Relaxed structures from a DFT study of these cases:
- the reaction Al(SCH3)* + F* + CH3SH(g) → Al(SCH3)2* + HF(g) at the added Al atom (originally bonded to 5 F) on α-AlF3(01-12) with one added AlF3 unit
- the reaction Al(SCH3)2* + F* → AlF(SCH3)2(g) at the added Al atom (originally bonded to 5 F) on α-AlF3(01-12) with one added AlF3 unit
- the reaction Al* + 3 F* → AlF3(g) at the added Al atom (originally bonded to 5 F) on α-AlF3(01-12) with one added AlF3 unit
- the reaction Al* + 3 F* + 2 CH3SH(g) → AlF(SCH3)2(g) + 2 HF(g) at the added Al atom (originally bonded to 5 F) on α-AlF3(01-12) with one added AlF3 unit
- the etch reaction AlF3(s) + 2 CH3SH(g) → AlF(SCH3)2(g) + 2 HF(g) of bulk AlF3 (R-3c)
- the added Al atom (originally bonded to 5 F) carrying 1 SCH3 (the surface has 1 F fewer) on α-AlF3(01-12) with one added AlF3 unit
- the added Al atom (originally bonded to 5 F) carrying 2 SCH3 (the surface has 2 F fewer) on α-AlF3(01-12) with one added AlF3 unit

They can include metastable forms and reference structures, such as a clean host or a free molecule. Learned potentials proposed many of the starting structures, and made any amorphous part.

A slab (49 Al, 2 C, 145 F, 6 H and 2 S atoms), relaxed in r2SCAN+rVV10 with the first 56 atoms held:
204
Lattice="13.872 0 0 0.5614 13.8607 0 0 0 32.5" pbc="T T F"
F 6.68 0.451 6
F 13.616 0.451 6.001
F 3.353 3.916 6
F 10.285 3.914 6.001
F 6.958 7.379 6.001
F 13.898 7.383 6
F 3.633 10.847 6
F 10.57 10.849 6.001
F 1.965 0.369 7.363
F 8.901 0.369 7.363
F 3.991 1.794 7.396
F 10.927 1.794 7.397
F 5.574 3.834 7.363
F 12.509 3.834 7.362
F 0.663 5.26 7.395
F 7.6 5.259 7.396
F 2.246 7.3 7.363
F 9.181 7.299 7.362
F 4.272 8.725 7.396
F 11.207 8.725 7.395
F 5.854 10.765 7.363
F 12.791 10.765 7.363
F 0.944 12.19 7.396
F 7.88 12.19 7.396
Al 0.153 0.141 7.579
Al 7.089 0.141 7.579
Al 3.762 3.606 7.579
Al 10.697 3.606 7.58
Al 0.434 7.072 7.579
Al 7.37 7.071 7.579
Al 4.042 10.536 7.579
Al 10.978 10.537 7.579
Al 3.605 0.18 7.966
Al 10.541 0.18 7.967
Al 0.277 3.646 7.966
Al 7.214 3.645 7.967
Al 3.886 7.111 7.966
Al 10.822 7.111 7.965
Al 0.559 10.576 7.966
Al 7.494 10.576 7.966
F 6.93 1.913 8.076
F 13.866 1.913 8.076
F 2.002 3.298 8.083
F 8.938 3.297 8.086
F 3.603 5.378 8.076
F 10.539 5.378 8.075
F 5.611 6.763 8.085
F 12.546 6.763 8.082
F 7.211 8.843 8.075
F 14.147 8.843 8.077
F 2.283 10.227 8.084
F 9.219 10.228 8.083
F 3.883 12.308 8.076
F 10.819 12.308 8.077
F 5.891 13.693 8.084
F 12.827 13.693 8.084
F 11.053 3.345 9.419
F 0.809 6.814 9.412
F 7.745 6.804 9.426
F 4.419 10.253 9.418
F 11.353 10.271 9.423
F 8.044 13.731 9.418
F 4.107 3.35 9.456
F 1.075 13.765 9.47
F 3.293 0.616 9.604
F 10.256 0.608 9.621
F 6.933 4.067 9.621
F 13.873 4.056 9.612
F 3.564 7.528 9.614
F 10.496 7.539 9.611
F 7.177 10.997 9.616
F 14.118 10.984 9.62
F 5.479 0.592 10.847
F 4.569 12.389 10.835
F 7.645 2.011 10.892
F 9.072 4.085 10.933
F 4.27 5.471 10.898
F 11.2 5.491 10.884
F 5.727 7.522 10.87
F 12.658 7.555 10.873
F 0.94 8.937 10.899
F 7.873 8.943 10.892
F 2.408 10.976 10.884
F 9.34 10.995 10.877
F 11.501 12.413 10.882
F 12.413 0.607 10.963
F 0.684 2.015 10.992
F 2.132 4.054 11.021
Al 7.226 0.275 11.133
Al 10.812 3.742 11.141
Al 0.538 7.209 11.127
Al 7.474 7.201 11.142
Al 4.158 10.661 11.133
Al 11.095 10.678 11.139
Al 0.294 0.264 11.241
Al 3.904 3.725 11.211
Al 3.763 0.259 11.306
Al 0.39 3.755 11.342
Al 4.012 7.197 11.345
Al 10.945 7.221 11.343
Al 10.692 0.283 11.359
Al 7.361 3.738 11.371
Al 0.692 10.665 11.361
Al 7.628 10.674 11.35
F 12.512 3.398 11.534
F 13.989 5.527 11.545
F 3.516 2.005 11.635
F 10.41 2.046 11.623
F 5.635 3.369 11.58
F 7.091 5.503 11.623
F 2.253 6.879 11.606
F 9.193 6.891 11.614
F 3.771 8.965 11.612
F 10.692 8.982 11.613
F 5.874 10.349 11.616
F 12.805 10.342 11.617
F 7.385 12.439 11.616
F 14.32 12.409 11.63
F 2.594 13.772 11.603
F 9.497 13.802 11.609
F 6.916 0.742 12.876
F 3.779 4.172 12.945
F 10.619 4.211 12.906
F 14.088 7.599 12.892
F 7.15 7.659 12.883
F 3.849 11.131 12.879
F 10.776 11.148 12.876
F 0.076 0.623 12.996
F 4.789 13.75 12.994
F 7.736 3.485 13.104
F 0.515 3.674 13.091
F 4.409 6.953 13.061
F 11.33 6.959 13.065
F 1.08 10.344 13.078
F 8.012 10.395 13.073
F 11.617 13.857 13.076
F 2.233 0.644 14.341
F 4.372 2.05 14.271
F 9.082 0.642 14.431
F 11.243 2.162 14.383
F 2.355 7.552 14.352
F 9.293 7.605 14.39
F 4.52 9.062 14.441
F 11.459 9.088 14.418
F 5.994 11.022 14.417
F 12.932 11.026 14.404
F 1.272 12.467 14.38
F 8.18 12.532 14.395
Al 7.349 0.41 14.517
F 7.868 5.615 14.478
Al 7.552 7.346 14.535
Al 0.62 7.359 14.549
Al 4.25 10.801 14.528
Al 11.189 10.829 14.524
F 2.271 3.406 14.645
Al 10.913 3.885 14.577
F 5.76 4.09 14.56
Al 3.965 0.359 14.735
Al 4.021 3.785 14.704
F 0.891 5.613 14.749
Al 0.473 0.342 14.774
Al 10.861 0.402 14.896
Al 0.559 3.812 14.916
F 12.631 4.165 14.892
Al 4.117 7.292 14.881
Al 11.04 7.353 14.893
Al 0.829 10.798 14.911
Al 7.765 10.79 14.906
F 0.112 2.098 14.957
Al 7.498 3.853 14.975
F 5.716 0.045 15.089
F 12.606 0.022 15.08
F 9.301 3.518 15.112
F 3.77 5.519 15.072
F 10.695 5.563 15.091
F 5.922 7.017 15.111
F 12.845 7.051 15.102
F 7.431 8.993 15.146
F 2.639 10.485 15.139
F 9.561 10.486 15.103
F 4.158 12.474 15.134
F 7.197 2.034 15.164
F 0.521 8.988 15.163
F 11.056 12.461 15.154
F 3.734 0.889 16.407
F 3.848 3.314 16.442
F 10.582 0.864 16.477
F 3.763 7.679 16.467
F 10.762 7.749 16.487
F 0.48 11.182 16.496
F 7.469 11.236 16.481
F 7.319 4.242 16.58
S 1.156 0.286 17.036
H 2.458 5.606 17.1
S 0.891 3.72 17.23
Al 2.668 2.119 17.285
H 12.879 1.346 17.525
C 1.662 5.286 17.766
H 0.882 6.043 17.831
C 13.498 0.576 17.975
H 13.518 13.493 17.989
F 3.191 2.167 18.843
H 2.071 5.118 18.76
H 13.777 0.86 18.987

A slab (49 Al, 2 C, 145 F, 6 H and 2 S atoms), relaxed in r2SCAN+rVV10 with the first 56 atoms held:
204
Lattice="13.872 0 0 0.5614 13.8607 0 0 0 32.5" pbc="T T F"
F 6.68 0.451 6
F 13.616 0.451 6.001
F 3.353 3.916 6
F 10.285 3.914 6.001
F 6.958 7.379 6.001
F 13.898 7.383 6
F 3.633 10.847 6
F 10.57 10.849 6.001
F 1.965 0.369 7.363
F 8.901 0.369 7.363
F 3.991 1.794 7.396
F 10.927 1.794 7.397
F 5.574 3.834 7.363
F 12.509 3.834 7.362
F 0.663 5.26 7.395
F 7.6 5.259 7.396
F 2.246 7.3 7.363
F 9.181 7.299 7.362
F 4.272 8.725 7.396
F 11.207 8.725 7.395
F 5.854 10.765 7.363
F 12.791 10.765 7.363
F 0.944 12.19 7.396
F 7.88 12.19 7.396
Al 0.153 0.141 7.579
Al 7.089 0.141 7.579
Al 3.762 3.606 7.579
Al 10.697 3.606 7.58
Al 0.434 7.072 7.579
Al 7.37 7.071 7.579
Al 4.042 10.536 7.579
Al 10.978 10.537 7.579
Al 3.605 0.18 7.966
Al 10.541 0.18 7.967
Al 0.277 3.646 7.966
Al 7.214 3.645 7.967
Al 3.886 7.111 7.966
Al 10.822 7.111 7.965
Al 0.559 10.576 7.966
Al 7.494 10.576 7.966
F 6.93 1.913 8.076
F 13.866 1.913 8.076
F 2.002 3.298 8.083
F 8.938 3.297 8.086
F 3.603 5.378 8.076
F 10.539 5.378 8.075
F 5.611 6.763 8.085
F 12.546 6.763 8.082
F 7.211 8.843 8.075
F 14.147 8.843 8.077
F 2.283 10.227 8.084
F 9.219 10.228 8.083
F 3.883 12.308 8.076
F 10.819 12.308 8.077
F 5.891 13.693 8.084
F 12.827 13.693 8.084
F 11.052 3.346 9.419
F 0.809 6.814 9.412
F 7.745 6.805 9.426
F 4.419 10.253 9.418
F 11.353 10.271 9.423
F 8.044 13.731 9.418
F 4.108 3.35 9.455
F 1.075 13.765 9.47
F 3.293 0.616 9.604
F 10.256 0.608 9.621
F 6.933 4.067 9.621
F 13.872 4.056 9.611
F 3.564 7.528 9.614
F 10.496 7.539 9.611
F 7.178 10.997 9.616
F 14.118 10.984 9.62
F 5.479 0.592 10.847
F 4.569 12.389 10.834
F 7.645 2.011 10.891
F 9.072 4.085 10.932
F 4.27 5.471 10.897
F 11.2 5.491 10.884
F 5.727 7.522 10.87
F 12.658 7.555 10.872
F 0.94 8.937 10.899
F 7.873 8.943 10.892
F 2.408 10.976 10.884
F 9.34 10.995 10.877
F 11.501 12.413 10.881
F 12.413 0.607 10.962
F 0.684 2.016 10.991
F 2.132 4.054 11.019
Al 7.226 0.276 11.133
Al 10.812 3.743 11.141
Al 0.538 7.209 11.126
Al 7.474 7.201 11.142
Al 4.158 10.661 11.133
Al 11.095 10.678 11.139
Al 0.293 0.264 11.241
Al 3.903 3.725 11.211
Al 3.763 0.259 11.306
Al 0.39 3.755 11.342
Al 4.012 7.197 11.345
Al 10.945 7.221 11.343
Al 10.692 0.284 11.36
Al 7.361 3.738 11.371
Al 0.692 10.665 11.362
Al 7.628 10.674 11.35
F 12.512 3.398 11.534
F 13.989 5.527 11.544
F 3.516 2.006 11.634
F 10.41 2.046 11.623
F 5.635 3.369 11.58
F 7.091 5.503 11.623
F 2.253 6.879 11.605
F 9.193 6.891 11.614
F 3.771 8.965 11.612
F 10.691 8.982 11.612
F 5.874 10.349 11.616
F 12.806 10.342 11.617
F 7.385 12.439 11.615
F 14.32 12.409 11.63
F 2.593 13.772 11.602
F 9.497 13.802 11.608
F 6.916 0.742 12.876
F 3.778 4.172 12.945
F 10.618 4.211 12.906
F 14.088 7.599 12.891
F 7.151 7.659 12.883
F 3.849 11.132 12.879
F 10.776 11.148 12.876
F 0.076 0.623 12.996
F 4.789 13.751 12.994
F 7.735 3.486 13.105
F 0.517 3.673 13.09
F 4.41 6.953 13.061
F 11.33 6.959 13.065
F 1.08 10.344 13.079
F 8.012 10.395 13.073
F 11.617 13.858 13.076
F 2.233 0.644 14.34
F 4.372 2.05 14.27
F 9.082 0.642 14.431
F 11.242 2.163 14.384
F 2.355 7.552 14.351
F 9.293 7.605 14.39
F 4.521 9.062 14.44
F 11.459 9.088 14.415
F 5.994 11.022 14.417
F 12.933 11.026 14.404
F 1.272 12.467 14.38
F 8.18 12.532 14.395
Al 7.349 0.41 14.517
F 7.868 5.615 14.479
Al 7.552 7.346 14.535
Al 0.621 7.359 14.549
Al 4.25 10.801 14.528
Al 11.189 10.828 14.523
F 2.271 3.406 14.645
Al 10.913 3.886 14.577
F 5.76 4.091 14.557
Al 3.965 0.359 14.735
Al 4.021 3.785 14.703
F 0.891 5.613 14.747
Al 0.473 0.343 14.774
Al 10.861 0.402 14.896
Al 0.559 3.811 14.915
F 12.632 4.166 14.889
Al 4.117 7.293 14.881
Al 11.041 7.353 14.893
Al 0.829 10.798 14.912
Al 7.765 10.79 14.906
F 0.111 2.098 14.955
Al 7.498 3.852 14.975
F 5.716 0.044 15.089
F 12.606 0.022 15.079
F 9.301 3.519 15.112
F 3.769 5.519 15.07
F 10.695 5.564 15.092
F 5.922 7.017 15.111
F 12.846 7.05 15.102
F 7.431 8.993 15.146
F 2.639 10.486 15.139
F 9.561 10.486 15.102
F 4.158 12.474 15.134
F 7.196 2.034 15.164
F 0.522 8.988 15.163
F 11.056 12.461 15.153
F 3.733 0.89 16.407
F 3.848 3.315 16.442
F 10.582 0.864 16.478
F 3.764 7.679 16.468
F 10.76 7.747 16.487
F 0.481 11.182 16.497
F 7.468 11.236 16.481
F 7.321 4.243 16.581
S 1.156 0.288 17.035
H 2.471 5.596 17.116
S 0.889 3.721 17.229
Al 2.669 2.121 17.285
H 12.882 1.351 17.532
C 1.652 5.293 17.762
H 0.875 6.056 17.786
C 13.498 0.574 17.975
H 13.515 13.493 17.979
F 3.193 2.168 18.842
H 2.026 5.142 18.771
H 13.777 0.847 18.99

A slab (49 Al, 2 C, 145 F, 6 H and 2 S atoms), relaxed in r2SCAN+rVV10 with the first 56 atoms held:
204
Lattice="13.872 0 0 0.5614 13.8607 0 0 0 32.5" pbc="T T F"
F 6.68 0.451 6
F 13.616 0.451 6.001
F 3.353 3.916 6
F 10.285 3.914 6.001
F 6.958 7.379 6.001
F 13.898 7.383 6
F 3.633 10.847 6
F 10.57 10.849 6.001
F 1.965 0.369 7.363
F 8.901 0.369 7.363
F 3.991 1.794 7.396
F 10.927 1.794 7.397
F 5.574 3.834 7.363
F 12.509 3.834 7.362
F 0.663 5.26 7.395
F 7.6 5.259 7.396
F 2.246 7.3 7.363
F 9.181 7.299 7.362
F 4.272 8.725 7.396
F 11.207 8.725 7.395
F 5.854 10.765 7.363
F 12.791 10.765 7.363
F 0.944 12.19 7.396
F 7.88 12.19 7.396
Al 0.153 0.141 7.579
Al 7.089 0.141 7.579
Al 3.762 3.606 7.579
Al 10.697 3.606 7.58
Al 0.434 7.072 7.579
Al 7.37 7.071 7.579
Al 4.042 10.536 7.579
Al 10.978 10.537 7.579
Al 3.605 0.18 7.966
Al 10.541 0.18 7.967
Al 0.277 3.646 7.966
Al 7.214 3.645 7.967
Al 3.886 7.111 7.966
Al 10.822 7.111 7.965
Al 0.559 10.576 7.966
Al 7.494 10.576 7.966
F 6.93 1.913 8.076
F 13.866 1.913 8.076
F 2.002 3.298 8.083
F 8.938 3.297 8.086
F 3.603 5.378 8.076
F 10.539 5.378 8.075
F 5.611 6.763 8.085
F 12.546 6.763 8.082
F 7.211 8.843 8.075
F 14.147 8.843 8.077
F 2.283 10.227 8.084
F 9.219 10.228 8.083
F 3.883 12.308 8.076
F 10.819 12.308 8.077
F 5.891 13.693 8.084
F 12.827 13.693 8.084
F 11.053 3.347 9.42
F 0.811 6.812 9.412
F 7.746 6.804 9.425
F 4.42 10.253 9.417
F 11.354 10.27 9.424
F 8.042 13.731 9.418
F 4.108 3.35 9.454
F 1.072 13.765 9.473
F 3.292 0.615 9.605
F 10.258 0.607 9.621
F 6.932 4.067 9.62
F 13.872 4.056 9.612
F 3.563 7.53 9.613
F 10.497 7.539 9.611
F 7.178 10.997 9.616
F 14.118 10.986 9.62
F 5.476 0.592 10.847
F 4.57 12.389 10.835
F 7.642 2.011 10.89
F 9.071 4.086 10.929
F 4.269 5.471 10.893
F 11.201 5.491 10.884
F 5.729 7.523 10.867
F 12.66 7.552 10.869
F 0.943 8.938 10.899
F 7.874 8.944 10.89
F 2.408 10.976 10.88
F 9.342 10.995 10.878
F 11.501 12.412 10.881
F 12.413 0.607 10.971
F 0.682 2.013 10.993
F 2.132 4.053 11.015
Al 7.223 0.276 11.134
Al 10.811 3.743 11.142
Al 0.539 7.208 11.124
Al 7.476 7.201 11.141
Al 4.159 10.662 11.129
Al 11.096 10.678 11.14
Al 0.293 0.264 11.249
Al 3.903 3.726 11.208
Al 3.762 0.26 11.309
Al 0.39 3.753 11.343
Al 4.014 7.197 11.341
Al 10.947 7.221 11.343
Al 10.689 0.283 11.36
Al 7.361 3.739 11.37
Al 0.693 10.666 11.36
Al 7.629 10.674 11.35
F 12.511 3.4 11.536
F 3.515 2.007 11.634
F 10.407 2.047 11.62
F 5.634 3.372 11.581
F 7.091 5.504 11.622
F 13.994 5.526 11.552
F 2.255 6.88 11.605
F 9.194 6.891 11.614
F 3.772 8.966 11.61
F 10.694 8.982 11.612
F 5.874 10.349 11.616
F 12.809 10.341 11.619
F 7.383 12.438 11.615
F 14.321 12.408 11.635
F 2.593 13.77 11.603
F 9.493 13.802 11.604
F 6.907 0.74 12.876
F 3.772 4.175 12.941
F 10.615 4.212 12.906
F 14.088 7.609 12.885
F 7.154 7.661 12.88
F 3.844 11.136 12.873
F 10.782 11.143 12.879
F 0.084 0.613 13.009
F 4.781 13.756 13.001
F 7.738 3.483 13.101
F 0.524 3.651 13.089
F 4.414 6.95 13.055
F 11.335 6.962 13.065
F 1.085 10.36 13.083
F 8.016 10.397 13.073
F 11.605 13.854 13.072
F 2.223 0.635 14.35
F 4.367 2.054 14.274
F 9.072 0.645 14.413
F 11.242 2.163 14.374
F 2.362 7.555 14.351
F 9.299 7.606 14.393
F 4.531 9.06 14.42
F 11.465 9.089 14.424
F 5.997 11.024 14.405
F 12.937 11.029 14.418
F 8.173 12.534 14.405
Al 7.342 0.413 14.518
F 5.764 4.095 14.543
F 7.875 5.615 14.467
Al 7.56 7.345 14.531
Al 0.625 7.353 14.537
Al 4.258 10.796 14.514
Al 11.189 10.83 14.529
F 1.286 12.467 14.454
Al 10.914 3.882 14.577
Al 3.953 0.367 14.745
F 2.278 3.405 14.653
Al 4.026 3.792 14.697
F 0.899 5.61 14.698
Al 0.462 0.342 14.8
Al 10.851 0.405 14.897
Al 0.562 3.819 14.913
F 12.637 4.164 14.875
Al 4.127 7.296 14.872
Al 11.047 7.35 14.895
Al 0.83 10.781 14.914
Al 7.766 10.79 14.906
F 0.129 2.101 14.981
Al 7.501 3.855 14.97
F 12.59 0.019 15.051
F 5.707 0.052 15.094
F 9.3 3.52 15.112
F 3.776 5.525 15.065
F 10.7 5.562 15.091
F 5.929 7.014 15.104
F 12.855 7.042 15.1
F 7.431 8.992 15.141
F 2.651 10.475 15.141
F 9.559 10.483 15.104
F 4.162 12.468 15.133
F 7.192 2.038 15.165
F 0.523 8.979 15.152
F 11.047 12.46 15.15
F 3.712 0.893 16.417
F 3.866 3.331 16.441
F 10.551 0.872 16.467
F 3.784 7.698 16.458
F 10.769 7.74 16.49
F 0.499 11.126 16.512
F 7.449 11.225 16.481
F 7.314 4.258 16.571
H 2.49 5.677 17.027
S 0.926 0.55 17.127
S 0.904 3.806 17.228
H 3.039 12.526 17.244
Al 2.664 2.171 17.272
C 1.667 5.403 17.678
H 0.887 6.165 17.665
C 2.326 12.994 17.914
H 1.56 12.28 18.194
H 2.034 5.305 18.697
F 3.21 2.119 18.824
H 2.839 13.378 18.793

A slab (49 Al, 2 C, 145 F, 6 H and 2 S atoms), relaxed in r2SCAN+rVV10 with the first 56 atoms held:
204
Lattice="13.872 0 0 0.5614 13.8607 0 0 0 32.5" pbc="T T F"
F 6.68 0.451 6
F 13.616 0.451 6.001
F 3.353 3.916 6
F 10.285 3.914 6.001
F 6.958 7.379 6.001
F 13.898 7.383 6
F 3.633 10.847 6
F 10.57 10.849 6.001
F 1.965 0.369 7.363
F 8.901 0.369 7.363
F 3.991 1.794 7.396
F 10.927 1.794 7.397
F 5.574 3.834 7.363
F 12.509 3.834 7.362
F 0.663 5.26 7.395
F 7.6 5.259 7.396
F 2.246 7.3 7.363
F 9.181 7.299 7.362
F 4.272 8.725 7.396
F 11.207 8.725 7.395
F 5.854 10.765 7.363
F 12.791 10.765 7.363
F 0.944 12.19 7.396
F 7.88 12.19 7.396
Al 0.153 0.141 7.579
Al 7.089 0.141 7.579
Al 3.762 3.606 7.579
Al 10.697 3.606 7.58
Al 0.434 7.072 7.579
Al 7.37 7.071 7.579
Al 4.042 10.536 7.579
Al 10.978 10.537 7.579
Al 3.605 0.18 7.966
Al 10.541 0.18 7.967
Al 0.277 3.646 7.966
Al 7.214 3.645 7.967
Al 3.886 7.111 7.966
Al 10.822 7.111 7.965
Al 0.559 10.576 7.966
Al 7.494 10.576 7.966
F 6.93 1.913 8.076
F 13.866 1.913 8.076
F 2.002 3.298 8.083
F 8.938 3.297 8.086
F 3.603 5.378 8.076
F 10.539 5.378 8.075
F 5.611 6.763 8.085
F 12.546 6.763 8.082
F 7.211 8.843 8.075
F 14.147 8.843 8.077
F 2.283 10.227 8.084
F 9.219 10.228 8.083
F 3.883 12.308 8.076
F 10.819 12.308 8.077
F 5.891 13.693 8.084
F 12.827 13.693 8.084
F 11.036 3.35 9.422
F 0.808 6.824 9.411
F 7.744 6.804 9.426
F 4.417 10.257 9.421
F 11.35 10.27 9.424
F 8.041 13.733 9.421
F 4.097 3.347 9.451
F 1.077 13.772 9.47
F 3.295 0.615 9.606
F 10.252 0.607 9.621
F 13.898 4.039 9.613
F 6.957 4.067 9.624
F 3.562 7.535 9.611
F 10.5 7.534 9.612
F 7.177 10.994 9.617
F 14.119 10.969 9.623
F 4.567 12.389 10.842
F 5.477 0.592 10.852
F 7.657 2.009 10.902
F 4.27 5.472 10.866
F 11.203 5.486 10.894
F 5.727 7.522 10.866
F 12.658 7.565 10.886
F 0.94 8.929 10.928
F 7.87 8.942 10.898
F 2.404 10.971 10.891
F 9.336 10.994 10.882
F 11.498 12.409 10.881
F 12.41 0.603 10.953
F 0.695 2.014 11.044
F 9.082 4.091 10.981
Al 7.224 0.275 11.138
F 2.131 4.052 11.08
Al 0.537 7.204 11.132
Al 7.472 7.198 11.143
Al 4.155 10.66 11.138
Al 11.091 10.675 11.141
Al 0.289 0.254 11.24
Al 3.914 3.727 11.201
Al 10.818 3.737 11.153
Al 3.761 0.26 11.313
Al 4.012 7.195 11.339
Al 10.944 7.22 11.346
Al 10.688 0.28 11.358
Al 7.367 3.735 11.381
Al 0.381 3.757 11.354
Al 0.689 10.657 11.37
Al 7.624 10.673 11.355
F 12.514 3.362 11.489
F 13.969 5.525 11.501
F 3.519 2.011 11.638
F 10.405 2.042 11.63
F 5.644 3.351 11.552
F 7.084 5.5 11.626
F 2.254 6.865 11.597
F 9.19 6.886 11.611
F 3.768 8.964 11.611
F 10.683 8.981 11.612
F 5.871 10.349 11.62
F 12.801 10.337 11.62
F 7.381 12.438 11.618
F 14.315 12.398 11.618
F 2.591 13.769 11.602
F 9.494 13.797 11.61
F 6.902 0.738 12.883
F 3.86 4.211 12.921
F 10.714 4.193 12.939
F 14.098 7.527 12.918
F 7.148 7.651 12.885
F 3.845 11.135 12.885
F 10.776 11.144 12.879
F 0.048 0.567 12.991
F 4.777 13.758 13.007
F 7.72 3.484 13.122
F 0.38 3.783 13.123
F 4.409 6.951 13.052
F 11.324 6.959 13.065
F 1.068 10.344 13.092
F 8.001 10.4 13.081
F 11.613 13.851 13.073
F 2.203 0.625 14.335
F 4.361 2.058 14.269
F 2.345 7.51 14.347
F 9.066 0.636 14.404
F 11.26 2.149 14.392
F 9.287 7.592 14.385
F 4.51 9.06 14.418
F 11.449 9.081 14.415
F 5.984 11.02 14.437
F 12.925 11.013 14.431
F 1.262 12.45 14.424
F 8.153 12.533 14.42
Al 7.33 0.41 14.526
F 2.268 3.412 14.476
F 7.865 5.608 14.5
Al 7.547 7.339 14.537
Al 4.241 10.8 14.534
Al 11.18 10.82 14.528
Al 10.955 3.868 14.625
F 5.763 4.081 14.613
Al 0.619 7.317 14.589
Al 4.014 3.803 14.668
Al 0.443 0.324 14.769
Al 3.936 0.372 14.751
Al 10.838 0.392 14.889
F 0.099 2.079 14.858
Al 0.587 3.766 14.928
F 0.881 5.576 14.933
Al 4.11 7.292 14.879
Al 11.033 7.349 14.892
Al 0.822 10.771 14.934
Al 7.755 10.784 14.919
Al 7.511 3.847 14.996
F 12.579 0.007 15.087
F 5.691 0.069 15.114
F 9.321 3.517 15.113
F 12.656 4.099 15.146
F 3.762 5.525 15.058
F 10.722 5.555 15.088
F 5.916 7.012 15.107
F 12.831 7.036 15.1
F 7.426 8.986 15.148
F 2.636 10.473 15.149
F 9.551 10.479 15.103
F 4.145 12.477 15.146
F 11.036 12.454 15.149
F 7.207 2.03 15.185
F 0.524 8.959 15.168
F 3.631 0.944 16.397
F 3.729 3.364 16.392
F 10.531 0.858 16.465
F 3.767 7.706 16.457
F 10.738 7.739 16.483
F 0.485 11.143 16.522
F 7.465 11.215 16.5
F 1.159 3.496 16.607
F 7.356 4.227 16.609
S 1.033 0.408 17.066
Al 2.507 2.236 17.207
H 12.898 1.767 17.341
H 12.693 0.102 17.916
C 13.371 0.95 17.88
H 3.18 4.922 18.804
H 13.632 1.268 18.887
H 4.724 4.038 18.88
S 2.837 2.548 19.324
C 3.739 4.148 19.326
H 3.847 4.436 20.369

A molecule (1 Al, 2 C, 1 F, 6 H and 2 S atoms), relaxed in r2SCAN+rVV10:
12
pbc="F F F"
Al -0.488 -0.605 -0.792
F -0.435 -2.106 -1.468
S 0.898 -0.141 0.799
C 1.807 -1.73 0.95
H 1.701 -2.083 1.973
H 1.422 -2.48 0.264
H 2.857 -1.544 0.735
S -1.927 0.838 -1.5
C -1.507 2.244 -0.396
H -0.502 2.609 -0.593
H -1.603 1.967 0.651
H -2.223 3.031 -0.622

A molecule (1 Al, 2 C, 1 F, 6 H and 2 S atoms), relaxed in r2SCAN+rVV10:
12
pbc="F F F"
Al 0.894 0.382 -1.692
F 1.646 0.705 -3.117
S -1.127 -0.382 -1.82
C -1.832 0.003 -0.172
H -1.8 -0.877 0.465
H -1.312 0.827 0.311
H -2.867 0.29 -0.337
S 2.034 0.765 0.107
C 1.2 -0.273 1.367
H 0.522 0.333 1.962
H 0.659 -1.102 0.919
H 1.983 -0.671 2.008
